Relaxed surfaces of YBa2O3 (P4/nmm)

Miller indices refer to the conventional cell with roughly a = 4.4 Å, c = 13.9 Å. A slab's termination, or an adsorbate's site, needn't be the most stable one. Unless it was free, the lattice is the bulk crystal's, which may come from another functional.

A (001) slab (4 Ba, 6 O and 2 Y atoms, net moment 2 μB), relaxed in r2SCAN+rVV10:
12
Lattice="4.3733 0 0 0 4.3733 0 0 0 26.2335" pbc="T T F"
Ba 3.28 3.28 7.894
O 3.28 1.093 9.53
O 1.093 3.28 9.53
Y 1.093 1.093 9.873
Ba 3.28 3.28 11.714
O 1.093 1.093 12.03
O 3.28 3.28 14.203
Ba 1.093 1.093 14.52
Y 3.28 3.28 16.361
O 3.28 1.093 16.704
O 1.093 3.28 16.704
Ba 1.093 1.093 18.34

A (001) slab with Ba8O2 beyond the crystal's formula (16 Ba, 14 O and 4 Y atoms, net moment 1.7 μB), relaxed in r2SCAN+rVV10:
34
Lattice="4.3733 0 0 0 8.7466 0 0 0 41.3848" pbc="T T F"
Ba 4.062 0.886 8.114
Ba 1.935 4.399 8.278
O 4.111 3.198 8.865
Ba 4.156 3.12 11.432
Ba 1.546 7.42 11.701
Ba 3.282 0.856 15.462
Ba 3.278 5.265 15.476
O 1.093 0.873 17.087
O 3.28 3.06 17.097
O 1.092 5.248 17.135
O 3.281 7.434 17.129
Y 1.093 3.056 17.453
Y 1.094 7.439 17.468
Ba 3.28 0.877 19.289
Ba 3.281 5.243 19.279
O 1.093 3.041 19.598
O 1.096 7.459 19.616
O 3.278 0.907 21.78
O 3.282 5.22 21.775
Ba 1.094 3.053 22.092
Ba 1.094 7.44 22.109
Y 3.28 0.882 23.928
Y 3.281 5.241 23.92
O 3.283 7.433 24.245
O 1.093 0.874 24.261
O 3.281 3.063 24.303
O 1.095 5.248 24.282
Ba 1.092 3.049 25.925
Ba 1.097 7.446 25.907
Ba 2.825 0.86 29.682
Ba 0.213 5.309 29.954
O 0.259 5.385 32.521
Ba 2.435 6.585 33.109
Ba 0.308 3.072 33.269

A (001) slab with Ba8 beyond the crystal's formula (16 Ba, 12 O and 4 Y atoms, net moment 3.5 μB), relaxed in r2SCAN+rVV10:
32
Lattice="4.3733 0 0 0 8.7466 0 0 0 41.3848" pbc="T T F"
Ba 4.087 3.51 8.154
Ba 2.473 7.884 8.154
Ba 0.461 1.074 11.654
Ba 1.725 5.447 11.654
Ba 3.282 3.277 15.47
Ba 3.279 7.651 15.47
O 3.28 1.09 17.113
O 1.094 3.277 17.112
O 3.282 5.464 17.112
O 1.095 7.651 17.112
Y 1.093 1.091 17.462
Y 1.095 5.464 17.46
Ba 3.284 3.277 19.284
Ba 3.283 7.65 19.284
O 1.087 1.094 19.608
O 1.092 5.467 19.606
O 3.279 3.289 21.778
O 3.275 7.656 21.777
Ba 1.096 1.09 22.102
Ba 1.097 5.463 22.1
Y 3.281 3.282 23.924
Y 3.279 7.654 23.924
O 3.28 1.095 24.269
O 1.094 3.282 24.272
O 3.28 5.468 24.275
O 1.092 7.655 24.271
Ba 1.092 1.095 25.915
Ba 1.095 5.469 25.915
Ba 3.913 3.301 29.731
Ba 2.645 7.675 29.732
Ba 0.282 0.864 33.232
Ba 1.902 5.238 33.231

A (001) slab with Ba2 beyond the crystal's formula (10 Ba, 12 O and 4 Y atoms, net moment 3 μB), relaxed in r2SCAN+rVV10:
26
Lattice="4.3733 0 0 0 8.7466 0 0 0 33.7671" pbc="T T F"
Ba 1.093 3.28 8.013
Ba 3.28 1.095 11.657
Ba 3.28 5.464 11.655
O 1.093 1.092 13.307
O 3.28 3.28 13.297
O 1.093 5.468 13.3
O 3.28 7.654 13.297
Y 1.093 3.281 13.64
Y 1.093 7.652 13.656
Ba 3.28 1.1 15.473
Ba 3.28 5.461 15.478
O 1.093 3.286 15.792
O 1.093 7.646 15.803
O 3.28 1.1 17.964
O 3.28 5.46 17.975
Ba 1.093 3.286 18.289
Ba 1.093 7.647 18.294
Y 3.28 1.094 20.111
Y 3.28 5.465 20.127
O 1.093 1.093 20.47
O 3.28 3.279 20.467
O 1.093 5.466 20.47
O 3.28 7.654 20.46
Ba 1.093 3.282 22.112
Ba 1.093 7.651 22.11
Ba 3.28 5.467 25.754
